Relaxed surfaces of Bi2NiO6 (P42/mnm)

Miller indices refer to the conventional cell with roughly a = 4.8 Å, c = 9.8 Å. A slab's termination, or an adsorbate's site, needn't be the most stable one. Unless it was free, the lattice is the bulk crystal's, which may come from another functional.

A (110) slab (24 Bi, 12 Ni and 72 O atoms, net moment 2 μB), relaxed in r2SCAN+U:
108
Lattice="9.7275 0 0 0 13.6608 0 0 0 24.0062" pbc="T T F"
O 9.722 6.819 5.9
O 9.722 13.656 5.902
O 3.422 6.941 6.149
O 6.299 0.119 6.154
O 6.303 6.685 6.158
O 3.421 13.524 6.156
Bi 8.089 0.029 7.216
O 1.573 2.138 7.177
Bi 6.512 3.424 7.217
O 1.575 4.697 7.182
O 4.749 4.807 7.247
Bi 8.095 6.803 7.218
Bi 1.631 6.854 7.207
O 4.976 8.878 7.227
O 1.485 8.964 7.223
O 8.152 8.962 7.152
Bi 3.207 10.258 7.231
O 8.148 11.524 7.189
O 4.969 11.634 7.237
Bi 1.63 13.639 7.215
O 4.733 2.055 7.259
O 8.245 2.136 7.259
O 8.254 4.709 7.323
O 1.469 11.534 7.296
Ni 4.86 0.001 7.4
Ni 0.033 3.417 7.436
Ni 4.859 6.827 7.393
Ni 9.693 10.241 7.418
Bi 3.192 3.416 7.507
Bi 6.527 10.239 7.473
O 6.408 0.02 8.64
O 9.721 0.015 8.631
O 6.415 6.844 8.641
O 0.008 6.857 8.645
O 3.309 6.851 8.639
O 3.303 13.658 8.644
O 6.422 3.421 9.333
O 3.291 10.218 9.341
O 0.087 3.434 9.407
O 9.659 10.194 9.389
O 3.229 3.439 9.546
O 6.484 10.205 9.513
Bi 8.087 3.418 10.592
Bi 1.636 10.244 10.615
O 8.139 1.318 10.686
Ni 4.857 3.408 10.75
O 8.126 5.529 10.729
Ni 4.86 10.249 10.731
O 1.572 12.337 10.666
O 4.867 12.28 10.728
O 8.139 12.342 10.703
Ni 9.719 13.658 10.724
Bi 6.475 0.007 10.769
O 1.578 1.31 10.752
O 4.85 1.374 10.765
O 1.591 5.523 10.805
O 4.864 5.454 10.755
Bi 3.25 6.823 10.756
Bi 6.472 6.835 10.752
Ni 9.725 6.833 10.76
O 1.6 8.138 10.755
O 8.129 8.142 10.805
O 4.858 8.206 10.772
Bi 8.111 10.253 10.842
Bi 3.24 13.648 10.765
Bi 1.618 3.405 10.898
O 6.479 3.411 11.967
O 3.255 10.268 11.984
O 9.621 3.447 12.088
O 0.075 10.236 12.086
O 6.435 10.264 12.116
O 3.291 3.418 12.162
O 3.243 13.592 12.842
O 9.711 13.632 12.84
O 3.321 6.836 12.881
O 6.404 6.828 12.877
O 9.715 6.834 12.877
O 6.481 13.645 12.85
Bi 6.516 3.385 14.007
Bi 3.197 10.275 14.028
O 1.444 2.139 14.129
Ni 9.677 3.442 14.059
Ni 4.865 6.829 14.12
Ni 0.031 10.213 14.06
Bi 6.532 10.291 14.183
O 8.251 11.501 14.213
Bi 1.613 0.017 14.261
O 4.963 1.986 14.316
O 8.158 2.152 14.315
Bi 3.187 3.364 14.259
O 1.489 4.704 14.278
O 8.124 4.697 14.332
O 4.94 4.757 14.289
Bi 1.632 6.807 14.296
Bi 8.08 6.84 14.301
O 4.818 8.908 14.295
O 1.588 8.954 14.307
O 8.189 8.961 14.271
O 1.552 11.506 14.333
Bi 8.106 13.646 14.285
Ni 4.874 13.652 14.29
O 4.807 11.671 14.371
O 3.28 0.158 15.414
O 3.437 6.763 15.361
O 6.283 6.914 15.366
O 6.456 13.502 15.445
O 0.006 -0.001 15.583
O 9.718 6.851 15.606

A (110) slab with H added as an adsorbate (24 Bi, 1 H, 12 Ni and 72 O atoms, net moment 3 μB), relaxed in r2SCAN+U with the first 36 atoms held:
109
Lattice="9.7275 0 0 0 13.6608 0 0 0 24.0062" pbc="T T F"
O 9.722 6.819 5.9
O 9.722 13.656 5.902
O 3.422 6.941 6.149
O 6.299 0.119 6.154
O 6.303 6.685 6.158
O 3.421 13.524 6.156
Bi 8.089 0.029 7.216
O 1.573 2.138 7.177
Bi 6.512 3.424 7.217
O 1.575 4.697 7.182
O 4.749 4.807 7.247
Bi 8.095 6.803 7.218
Bi 1.631 6.854 7.207
O 4.976 8.878 7.227
O 1.485 8.964 7.223
O 8.152 8.962 7.152
Bi 3.207 10.258 7.231
O 8.148 11.524 7.189
O 4.969 11.634 7.237
Bi 1.63 13.639 7.215
O 4.733 2.055 7.259
O 8.245 2.136 7.259
O 8.254 4.709 7.323
O 1.469 11.534 7.296
Ni 4.86 0.001 7.4
Ni 0.033 3.417 7.436
Ni 4.859 6.827 7.393
Ni 9.693 10.241 7.418
Bi 3.192 3.416 7.507
Bi 6.527 10.239 7.473
O 6.408 0.02 8.64
O 9.721 0.015 8.631
O 6.415 6.844 8.641
O 0.008 6.857 8.645
O 3.309 6.851 8.639
O 3.303 13.658 8.644
O 6.417 3.419 9.329
O 3.296 10.23 9.335
O 0.109 3.422 9.407
O 9.628 10.226 9.394
O 6.479 10.232 9.524
O 3.231 3.445 9.55
Bi 8.097 3.428 10.568
Bi 1.62 10.25 10.58
Ni 9.726 0.006 10.709
O 1.593 1.313 10.748
O 8.138 1.325 10.681
O 8.137 5.528 10.662
Ni 9.721 6.838 10.716
O 1.596 8.14 10.736
O 8.131 8.158 10.75
Ni 4.864 10.249 10.748
O 1.581 12.346 10.67
O 8.13 12.356 10.744
Bi 6.476 0.02 10.758
O 4.851 1.381 10.76
Ni 4.856 3.419 10.755
O 1.595 5.526 10.816
O 4.853 5.465 10.78
Bi 3.246 6.831 10.766
Bi 6.484 6.839 10.752
O 4.85 8.205 10.792
O 4.874 12.288 10.75
Bi 3.245 13.651 10.763
Bi 1.632 3.407 10.92
Bi 8.083 10.257 10.893
O 6.49 3.436 11.952
O 3.234 10.254 11.953
O 9.613 3.447 12.08
O 0.097 10.242 12.078
O 3.308 3.414 12.185
O 6.416 10.254 12.178
O 0.016 0.006 12.794
O 6.46 6.812 12.841
O 9.664 6.843 12.799
O 6.465 0.061 12.852
O 3.265 6.861 12.928
O 3.267 13.606 12.85
Ni 9.669 3.439 14.048
Bi 6.525 3.472 13.989
Bi 3.193 10.238 13.987
Ni 0.048 10.256 14.044
O 1.44 2.149 14.091
O 8.27 11.556 14.124
Bi 1.624 0.034 14.235
Bi 8.129 0.007 14.205
O 1.482 4.723 14.225
Bi 1.54 6.801 14.18
Ni 4.874 6.851 14.202
O 8.248 8.991 14.212
Ni 4.876 0.015 14.324
O 8.129 2.161 14.34
Bi 3.195 3.369 14.299
O 8.143 4.726 14.347
O 4.945 4.838 14.306
Bi 8.063 6.893 14.266
O 4.75 8.854 14.347
Bi 6.531 10.301 14.295
O 5.04 2.082 14.364
O 1.577 8.945 14.359
O 1.584 11.521 14.353
O 4.701 11.611 14.361
O 3.305 0.353 15.382
O 6.354 6.983 15.413
O 6.41 13.336 15.369
O 9.724 0.022 15.546
O 3.229 6.65 15.521
O 9.71 6.85 15.558
H 3.193 7.277 16.254

A (110) slab with H added as an adsorbate (24 Bi, 1 H, 12 Ni and 72 O atoms, net moment 1 μB), relaxed in r2SCAN+U with the first 36 atoms held:
109
Lattice="9.7275 0 0 0 13.6608 0 0 0 24.0062" pbc="T T F"
O 9.722 6.819 5.9
O 9.722 13.656 5.902
O 3.422 6.941 6.149
O 6.299 0.119 6.154
O 6.303 6.685 6.158
O 3.421 13.524 6.156
Bi 8.089 0.029 7.216
O 1.573 2.138 7.177
Bi 6.512 3.424 7.217
O 1.575 4.697 7.182
O 4.749 4.807 7.247
Bi 8.095 6.803 7.218
Bi 1.631 6.854 7.207
O 4.976 8.878 7.227
O 1.485 8.964 7.223
O 8.152 8.962 7.152
Bi 3.207 10.258 7.231
O 8.148 11.524 7.189
O 4.969 11.634 7.237
Bi 1.63 13.639 7.215
O 4.733 2.055 7.259
O 8.245 2.136 7.259
O 8.254 4.709 7.323
O 1.469 11.534 7.296
Ni 4.86 0.001 7.4
Ni 0.033 3.417 7.436
Ni 4.859 6.827 7.393
Ni 9.693 10.241 7.418
Bi 3.192 3.416 7.507
Bi 6.527 10.239 7.473
O 6.408 0.02 8.64
O 9.721 0.015 8.631
O 6.415 6.844 8.641
O 0.008 6.857 8.645
O 3.309 6.851 8.639
O 3.303 13.658 8.644
O 6.421 3.402 9.334
O 3.295 10.246 9.342
O 0.088 3.403 9.407
O 9.66 10.246 9.385
O 3.234 3.417 9.549
O 6.479 10.257 9.512
Bi 8.09 3.423 10.584
Bi 1.637 10.249 10.616
Ni 0.002 0.001 10.714
O 1.585 1.318 10.747
O 8.128 1.309 10.73
O 8.133 5.522 10.692
Ni 9.717 6.838 10.733
O 1.577 8.156 10.692
O 8.135 8.15 10.728
Ni 4.857 10.244 10.73
O 1.586 12.343 10.677
Bi 3.239 0.002 10.767
Bi 6.477 0 10.762
O 4.87 1.372 10.793
Ni 4.857 3.419 10.755
O 1.574 5.519 10.762
O 4.854 5.457 10.759
Bi 3.237 6.835 10.761
Bi 6.471 6.832 10.77
O 4.858 8.211 10.753
Bi 8.113 10.241 10.828
O 4.872 12.287 10.768
O 8.134 12.348 10.763
Bi 1.621 3.419 10.904
O 6.48 3.419 11.965
O 3.257 10.256 11.993
O 9.615 3.401 12.089
O 6.431 10.239 12.103
O 0.066 10.267 12.084
O 3.294 3.41 12.179
O 3.24 6.889 12.842
O 9.692 6.86 12.846
O 0.047 13.643 12.81
O 6.468 6.845 12.862
O 3.264 13.62 12.85
O 6.474 13.633 12.901
Bi 6.509 3.458 14.001
Bi 3.183 10.229 14.037
Ni 9.672 3.4 14.06
Ni 0.017 10.275 14.06
O 1.465 2.135 14.218
O 1.445 4.705 14.183
Bi 1.614 6.811 14.248
O 8.228 9.002 14.248
Bi 6.518 10.212 14.161
Ni 4.837 13.648 14.229
Bi 8.159 13.658 14.179
Bi 1.654 0.027 14.291
Bi 3.179 3.442 14.286
O 8.154 4.676 14.332
O 4.952 4.853 14.324
Ni 4.885 6.842 14.273
Bi 8.103 6.849 14.3
O 1.543 8.978 14.311
O 1.567 11.526 14.319
O 8.172 11.54 14.267
O 5.002 2.074 14.387
O 8.107 2.124 14.365
O 4.805 8.839 14.363
O 4.818 11.588 14.361
O 3.316 6.746 15.406
O 3.307 0.109 15.454
O 6.459 6.969 15.458
O 6.478 13.493 15.529
O 0.019 6.853 15.585
O 9.706 13.647 15.557
H 6.482 0.529 16.196

A (110) slab with H added as an adsorbate (24 Bi, 1 H, 12 Ni and 72 O atoms, net moment 1 μB), relaxed in r2SCAN+U with the first 36 atoms held:
109
Lattice="9.7275 0 0 0 13.6608 0 0 0 24.0062" pbc="T T F"
O 9.722 6.819 5.9
O 9.722 13.656 5.902
O 3.422 6.941 6.149
O 6.299 0.119 6.154
O 6.303 6.685 6.158
O 3.421 13.524 6.156
Bi 8.089 0.029 7.216
O 1.573 2.138 7.177
Bi 6.512 3.424 7.217
O 1.575 4.697 7.182
O 4.749 4.807 7.247
Bi 8.095 6.803 7.218
Bi 1.631 6.854 7.207
O 4.976 8.878 7.227
O 1.485 8.964 7.223
O 8.152 8.962 7.152
Bi 3.207 10.258 7.231
O 8.148 11.524 7.189
O 4.969 11.634 7.237
Bi 1.63 13.639 7.215
O 4.733 2.055 7.259
O 8.245 2.136 7.259
O 8.254 4.709 7.323
O 1.469 11.534 7.296
Ni 4.86 0.001 7.4
Ni 0.033 3.417 7.436
Ni 4.859 6.827 7.393
Ni 9.693 10.241 7.418
Bi 3.192 3.416 7.507
Bi 6.527 10.239 7.473
O 6.408 0.02 8.64
O 9.721 0.015 8.631
O 6.415 6.844 8.641
O 0.008 6.857 8.645
O 3.309 6.851 8.639
O 3.303 13.658 8.644
O 6.417 3.42 9.332
O 3.292 10.225 9.343
O 0.098 3.429 9.405
O 9.668 10.214 9.385
O 3.229 3.442 9.548
O 6.478 10.226 9.512
Bi 8.09 3.42 10.58
Bi 1.637 10.249 10.616
Ni 9.723 0 10.727
O 8.14 1.319 10.683
O 8.134 5.525 10.676
Ni 9.717 6.84 10.719
O 1.596 8.143 10.748
O 8.133 8.157 10.732
Ni 4.857 10.247 10.729
O 1.577 12.339 10.68
O 4.869 12.28 10.736
O 8.142 12.341 10.711
Bi 6.478 0.008 10.766
O 1.582 1.311 10.756
O 4.855 1.377 10.762
Ni 4.855 3.413 10.756
O 1.589 5.529 10.821
O 4.852 5.461 10.784
Bi 3.246 6.828 10.771
Bi 6.483 6.834 10.756
O 4.85 8.203 10.785
Bi 8.115 10.252 10.83
Bi 3.245 13.653 10.77
Bi 1.623 3.406 10.906
O 6.483 3.433 11.963
O 3.257 10.25 11.988
O 9.617 3.442 12.08
O 0.074 10.223 12.087
O 6.431 10.238 12.109
O 3.296 3.413 12.171
O 6.461 6.846 12.848
O 9.644 6.872 12.81
O 3.25 13.593 12.848
O 6.487 13.645 12.844
O 9.717 13.64 12.847
O 3.269 6.879 12.924
Bi 6.513 3.421 14.004
Ni 9.668 3.445 14.048
Bi 3.199 10.269 14.031
O 1.437 2.152 14.14
Ni 0.024 10.228 14.065
O 1.484 4.729 14.203
Bi 1.543 6.809 14.173
Ni 4.894 6.844 14.222
Bi 6.535 10.291 14.165
O 8.234 11.512 14.204
Bi 1.616 0.026 14.274
Bi 8.101 0.005 14.284
O 4.983 2.028 14.301
O 8.145 2.164 14.316
Bi 3.189 3.37 14.275
O 8.129 4.707 14.33
O 4.941 4.804 14.314
Bi 8.052 6.853 14.291
O 8.189 8.985 14.297
O 1.552 11.503 14.331
Ni 4.879 13.657 14.276
O 1.585 8.94 14.361
O 4.837 8.893 14.382
O 4.835 11.649 14.366
O 3.274 0.159 15.425
O 6.448 13.506 15.444
O 3.229 6.67 15.518
O 6.373 6.926 15.452
O 9.714 6.853 15.558
O 9.722 13.654 15.587
H 3.168 7.248 16.288

A (110) slab with H added as an adsorbate (24 Bi, 1 H, 12 Ni and 72 O atoms, net moment 1 μB), relaxed in r2SCAN+U with the first 36 atoms held:
109
Lattice="9.7275 0 0 0 13.6608 0 0 0 24.0062" pbc="T T F"
O 9.722 6.819 5.9
O 9.722 13.656 5.902
O 3.422 6.941 6.149
O 6.299 0.119 6.154
O 6.303 6.685 6.158
O 3.421 13.524 6.156
Bi 8.089 0.029 7.216
O 1.573 2.138 7.177
Bi 6.512 3.424 7.217
O 1.575 4.697 7.182
O 4.749 4.807 7.247
Bi 8.095 6.803 7.218
Bi 1.631 6.854 7.207
O 4.976 8.878 7.227
O 1.485 8.964 7.223
O 8.152 8.962 7.152
Bi 3.207 10.258 7.231
O 8.148 11.524 7.189
O 4.969 11.634 7.237
Bi 1.63 13.639 7.215
O 4.733 2.055 7.259
O 8.245 2.136 7.259
O 8.254 4.709 7.323
O 1.469 11.534 7.296
Ni 4.86 0.001 7.4
Ni 0.033 3.417 7.436
Ni 4.859 6.827 7.393
Ni 9.693 10.241 7.418
Bi 3.192 3.416 7.507
Bi 6.527 10.239 7.473
O 6.408 0.02 8.64
O 9.721 0.015 8.631
O 6.415 6.844 8.641
O 0.008 6.857 8.645
O 3.309 6.851 8.639
O 3.303 13.658 8.644
O 6.424 3.414 9.331
O 3.293 10.229 9.334
O 0.09 3.426 9.408
O 9.628 10.217 9.393
O 3.233 3.438 9.548
O 6.483 10.232 9.52
Bi 8.091 3.424 10.584
Bi 1.621 10.248 10.589
O 1.578 12.346 10.649
Ni 0.005 0.006 10.704
O 1.587 1.321 10.715
O 8.132 1.315 10.714
O 8.125 5.529 10.724
O 1.592 8.141 10.737
Ni 4.863 10.248 10.747
Bi 6.477 0.006 10.764
O 4.865 1.372 10.778
Ni 4.858 3.413 10.75
O 1.585 5.522 10.789
O 4.86 5.456 10.75
Bi 3.244 6.827 10.754
Bi 6.467 6.837 10.753
Ni 9.721 6.835 10.755
O 8.125 8.14 10.794
O 4.852 8.207 10.765
O 4.875 12.29 10.762
O 8.133 12.356 10.759
Bi 3.237 13.656 10.763
Bi 1.623 3.411 10.908
Bi 8.087 10.25 10.884
O 6.482 3.409 11.956
O 3.229 10.286 11.954
O 9.617 3.423 12.089
O 0.083 10.249 12.076
O 3.295 3.404 12.175
O 6.422 10.248 12.155
O 0.065 0.011 12.792
O 3.249 13.647 12.843
O 6.471 0.012 12.895
O 3.299 6.81 12.867
O 6.403 6.823 12.871
O 9.711 6.829 12.868
Bi 6.511 3.423 13.991
Ni 0.031 10.249 14.047
Bi 3.184 10.267 13.994
Ni 9.672 3.426 14.063
Ni 4.851 6.831 14.109
Ni 4.818 0.01 14.23
O 1.449 2.148 14.178
O 1.464 4.71 14.238
O 4.719 8.898 14.219
O 8.241 8.972 14.233
O 8.24 11.554 14.152
Bi 8.171 13.641 14.154
Bi 1.644 0.036 14.289
O 8.127 2.126 14.348
Bi 3.186 3.405 14.284
O 8.129 4.694 14.341
O 4.946 4.797 14.27
Bi 1.624 6.812 14.292
Bi 8.085 6.862 14.295
O 1.571 8.968 14.307
Bi 6.505 10.25 14.266
O 1.561 11.525 14.327
O 4.737 11.653 14.337
O 5 2.04 14.379
O 3.419 6.716 15.355
O 6.294 6.971 15.352
O 3.289 0.184 15.451
O 6.493 13.452 15.503
O 9.698 0.014 15.552
O 9.716 6.84 15.608
H 6.535 0.401 16.249

A (110) slab (24 Bi, 12 Ni and 72 O atoms), relaxed in r2SCAN+U with the first 36 atoms held:
108
Lattice="9.7275 0 0 0 13.6608 0 0 0 24.0062" pbc="T T F"
O 9.722 6.819 5.9
O 9.722 13.656 5.902
O 3.422 6.941 6.149
O 6.299 0.119 6.154
O 6.303 6.685 6.158
O 3.421 13.524 6.156
Bi 8.089 0.029 7.216
O 1.573 2.138 7.177
Bi 6.512 3.424 7.217
O 1.575 4.697 7.182
O 4.749 4.807 7.247
Bi 8.095 6.803 7.218
Bi 1.631 6.854 7.207
O 4.976 8.878 7.227
O 1.485 8.964 7.223
O 8.152 8.962 7.152
Bi 3.207 10.258 7.231
O 8.148 11.524 7.189
O 4.969 11.634 7.237
Bi 1.63 13.639 7.215
O 4.733 2.055 7.259
O 8.245 2.136 7.259
O 8.254 4.709 7.323
O 1.469 11.534 7.296
Ni 4.86 0.001 7.4
Ni 0.033 3.417 7.436
Ni 4.859 6.827 7.393
Ni 9.693 10.241 7.418
Bi 3.192 3.416 7.507
Bi 6.527 10.239 7.473
O 6.408 0.02 8.64
O 9.721 0.015 8.631
O 6.415 6.844 8.641
O 0.008 6.857 8.645
O 3.309 6.851 8.639
O 3.303 13.658 8.644
O 6.427 3.408 9.33
O 3.287 10.235 9.334
O 0.094 3.406 9.41
O 9.633 10.23 9.396
O 3.229 3.417 9.548
O 6.485 10.236 9.52
Bi 8.092 3.418 10.589
Bi 1.622 10.247 10.596
Ni 9.723 0.003 10.747
O 8.128 1.31 10.725
O 4.86 5.454 10.742
O 8.132 5.525 10.714
O 1.592 8.14 10.735
Ni 4.863 10.244 10.745
O 4.861 12.284 10.741
O 1.585 12.355 10.712
Bi 6.472 0.001 10.754
O 1.591 1.308 10.79
O 4.858 1.375 10.762
Ni 4.859 3.414 10.751
O 1.588 5.524 10.774
Bi 3.247 6.829 10.754
Bi 6.472 6.831 10.753
Ni 9.724 6.833 10.753
O 8.128 8.138 10.789
O 4.859 8.205 10.763
O 8.13 12.354 10.761
Bi 3.246 13.659 10.755
Bi 1.625 3.416 10.91
Bi 8.088 10.247 10.886
O 6.488 3.426 11.955
O 3.232 10.264 11.951
O 9.625 3.417 12.091
O 0.083 10.251 12.081
O 3.292 3.42 12.17
O 6.43 10.25 12.157
O 3.305 6.802 12.865
O 6.409 6.814 12.869
O 9.72 6.82 12.863
O 6.414 13.639 12.866
O -0.001 13.659 12.862
O 3.309 13.65 12.871
Bi 6.526 3.408 13.995
Bi 3.193 10.243 13.991
Ni 9.685 3.409 14.065
Ni 4.86 6.823 14.111
Ni 0.034 10.239 14.055
Ni 4.858 13.652 14.112
O 4.979 2.039 14.234
O 1.477 2.126 14.22
O 1.468 4.697 14.218
O 4.732 8.875 14.222
O 8.246 8.953 14.213
O 8.255 11.53 14.211
Bi 1.625 0.018 14.292
O 8.145 2.127 14.317
Bi 3.206 3.411 14.278
O 8.143 4.688 14.331
O 4.969 4.792 14.286
Bi 1.629 6.799 14.288
Bi 8.093 6.849 14.291
O 1.574 8.959 14.303
Bi 6.515 10.24 14.272
O 1.573 11.519 14.324
O 4.75 11.628 14.274
Bi 8.092 13.627 14.289
O 3.415 0.127 15.353
O 3.421 6.7 15.352
O 6.303 6.961 15.352
O 6.297 13.528 15.351
O 9.722 0.002 15.606
O 9.725 6.83 15.604

A (110) slab with CO added as an adsorbate (24 Bi, 1 C, 12 Ni and 73 O atoms, net moment 2 μB), relaxed in r2SCAN+U with the first 36 atoms held:
110
Lattice="9.7275 0 0 0 13.6608 0 0 0 24.0062" pbc="T T F"
O 9.722 6.819 5.9
O 9.722 13.656 5.902
O 3.422 6.941 6.149
O 6.299 0.119 6.154
O 6.303 6.685 6.158
O 3.421 13.524 6.156
Bi 8.089 0.029 7.216
O 1.573 2.138 7.177
Bi 6.512 3.424 7.217
O 1.575 4.697 7.182
O 4.749 4.807 7.247
Bi 8.095 6.803 7.218
Bi 1.631 6.854 7.207
O 4.976 8.878 7.227
O 1.485 8.964 7.223
O 8.152 8.962 7.152
Bi 3.207 10.258 7.231
O 8.148 11.524 7.189
O 4.969 11.634 7.237
Bi 1.63 13.639 7.215
O 4.733 2.055 7.259
O 8.245 2.136 7.259
O 8.254 4.709 7.323
O 1.469 11.534 7.296
Ni 4.86 0.001 7.4
Ni 0.033 3.417 7.436
Ni 4.859 6.827 7.393
Ni 9.693 10.241 7.418
Bi 3.192 3.416 7.507
Bi 6.527 10.239 7.473
O 6.408 0.02 8.64
O 9.721 0.015 8.631
O 6.415 6.844 8.641
O 0.008 6.857 8.645
O 3.309 6.851 8.639
O 3.303 13.658 8.644
O 6.424 3.432 9.339
O 3.292 10.227 9.336
O 0.064 3.451 9.402
O 9.637 10.208 9.394
O 3.231 3.455 9.538
O 6.486 10.221 9.521
Bi 8.077 3.42 10.613
Bi 1.626 10.249 10.595
Ni 9.723 0.008 10.73
O 1.576 1.323 10.716
O 8.142 1.327 10.671
O 4.848 1.383 10.74
Ni 4.862 3.413 10.735
O 8.126 5.527 10.745
O 1.598 8.137 10.738
Ni 4.865 10.253 10.745
O 1.573 12.346 10.684
O 8.14 12.354 10.741
Bi 6.474 0.015 10.771
O 1.593 5.523 10.802
O 4.862 5.458 10.758
Ni 0.001 6.834 10.759
Bi 3.25 6.832 10.751
Bi 6.472 6.841 10.757
O 8.13 8.14 10.811
O 4.858 8.209 10.77
O 4.864 12.288 10.753
Bi 3.238 13.658 10.769
Bi 1.602 3.411 10.858
Bi 8.094 10.259 10.88
O 6.465 3.402 11.99
O 3.24 10.254 11.961
O 3.289 3.4 12.114
O 9.641 3.431 12.097
O 0.09 10.22 12.078
O 6.432 10.248 12.156
O 3.234 0.022 12.849
O 6.472 0.076 12.848
O 0.011 0.039 12.855
O 0.009 6.816 12.876
O 3.315 6.829 12.878
O 6.397 6.804 12.882
Bi 6.53 3.389 14.035
Ni 0.049 10.218 14.046
Bi 3.211 10.263 14.001
Ni 9.704 3.445 14.072
Ni 4.849 6.833 14.122
O 8.276 11.519 14.127
Bi 3.206 3.379 14.182
Bi 1.623 0.008 14.293
Ni 4.845 0.007 14.282
O 1.51 2.173 14.268
O 8.18 2.157 14.339
O 1.559 4.691 14.284
O 4.879 4.745 14.294
O 8.144 4.707 14.321
Bi 1.64 6.822 14.292
Bi 8.086 6.853 14.298
O 4.779 8.882 14.272
O 8.233 8.948 14.262
O 1.599 8.959 14.331
Bi 6.534 10.295 14.263
O 1.572 11.503 14.309
O 4.746 11.646 14.305
Bi 8.107 13.64 14.279
O 4.887 2.021 14.393
O 3.425 6.731 15.375
O 6.279 6.882 15.365
O 6.453 13.511 15.43
O 3.273 0.145 15.456
O 0.003 0.004 15.593
O 0.012 6.793 15.606
C 3.207 4.039 16.942
O 3.185 4.464 17.98

A (110) slab with CO added as an adsorbate (24 Bi, 1 C, 12 Ni and 73 O atoms), relaxed in r2SCAN+U with the first 36 atoms held:
110
Lattice="9.7275 0 0 0 13.6608 0 0 0 24.0062" pbc="T T F"
O 9.722 6.819 5.9
O 9.722 13.656 5.902
O 3.422 6.941 6.149
O 6.299 0.119 6.154
O 6.303 6.685 6.158
O 3.421 13.524 6.156
Bi 8.089 0.029 7.216
O 1.573 2.138 7.177
Bi 6.512 3.424 7.217
O 1.575 4.697 7.182
O 4.749 4.807 7.247
Bi 8.095 6.803 7.218
Bi 1.631 6.854 7.207
O 4.976 8.878 7.227
O 1.485 8.964 7.223
O 8.152 8.962 7.152
Bi 3.207 10.258 7.231
O 8.148 11.524 7.189
O 4.969 11.634 7.237
Bi 1.63 13.639 7.215
O 4.733 2.055 7.259
O 8.245 2.136 7.259
O 8.254 4.709 7.323
O 1.469 11.534 7.296
Ni 4.86 0.001 7.4
Ni 0.033 3.417 7.436
Ni 4.859 6.827 7.393
Ni 9.693 10.241 7.418
Bi 3.192 3.416 7.507
Bi 6.527 10.239 7.473
O 6.408 0.02 8.64
O 9.721 0.015 8.631
O 6.415 6.844 8.641
O 0.008 6.857 8.645
O 3.309 6.851 8.639
O 3.303 13.658 8.644
O 6.432 3.396 9.348
O 3.294 10.236 9.337
O 0.02 3.399 9.423
O 9.635 10.215 9.396
O 3.218 3.382 9.534
O 6.488 10.227 9.525
Bi 1.627 10.242 10.595
O 8.146 1.306 10.713
Ni 4.873 3.405 10.746
Bi 8.041 3.422 10.688
O 4.869 5.443 10.71
O 1.584 5.507 10.721
O 8.138 5.526 10.737
O 4.881 12.282 10.741
O 1.563 12.35 10.662
Ni 9.717 13.653 10.681
Bi 6.477 0.014 10.753
O 1.574 1.29 10.816
O 4.839 1.364 10.776
Bi 1.573 3.399 10.844
Ni 0.016 6.826 10.761
Bi 3.252 6.808 10.752
Bi 6.474 6.827 10.76
O 1.61 8.138 10.752
O 8.14 8.13 10.801
O 4.854 8.202 10.781
Ni 4.871 10.245 10.76
O 8.136 12.35 10.795
Bi 3.241 13.634 10.752
Bi 8.092 10.235 10.888
O 3.234 10.33 11.959
O 6.463 3.378 12.056
O 9.645 3.395 12.141
O 3.274 3.468 12.067
O 0.091 10.282 12.078
O 6.45 10.273 12.185
O 6.451 0.108 12.849
O 3.263 13.501 12.842
O 3.319 6.712 12.859
O 0.101 6.774 12.871
O 6.423 6.773 12.86
O 9.702 13.626 12.994
Ni 0.055 10.199 14.044
Bi 3.217 10.348 14.002
O 1.58 2.144 14.114
Bi 3.239 3.433 14.11
Ni 0.084 3.509 14.137
Ni 4.877 6.82 14.091
O 4.689 8.877 14.109
O 8.309 8.879 14.06
Bi 1.699 0.01 14.238
Bi 6.51 3.297 14.202
Bi 7.995 13.466 14.243
O 4.651 1.986 14.343
O 4.889 4.709 14.297
O 8.234 4.688 14.314
Bi 8.161 6.762 14.28
Bi 1.704 6.869 14.321
O 1.633 9.01 14.279
Bi 6.524 10.037 14.3
O 1.505 11.537 14.332
Ni 4.786 13.633 14.315
O 1.63 4.702 14.391
O 8.265 11.438 14.392
O 4.851 11.617 14.398
O 8.68 1.932 14.896
O 6.358 7.033 15.307
O 3.488 6.813 15.367
O 6.437 0.058 15.469
O 3.216 13.577 15.522
O 0.076 6.881 15.606
O 9.682 0.188 15.833
C 9.441 1.514 15.941
O 0.148 2.25 16.78
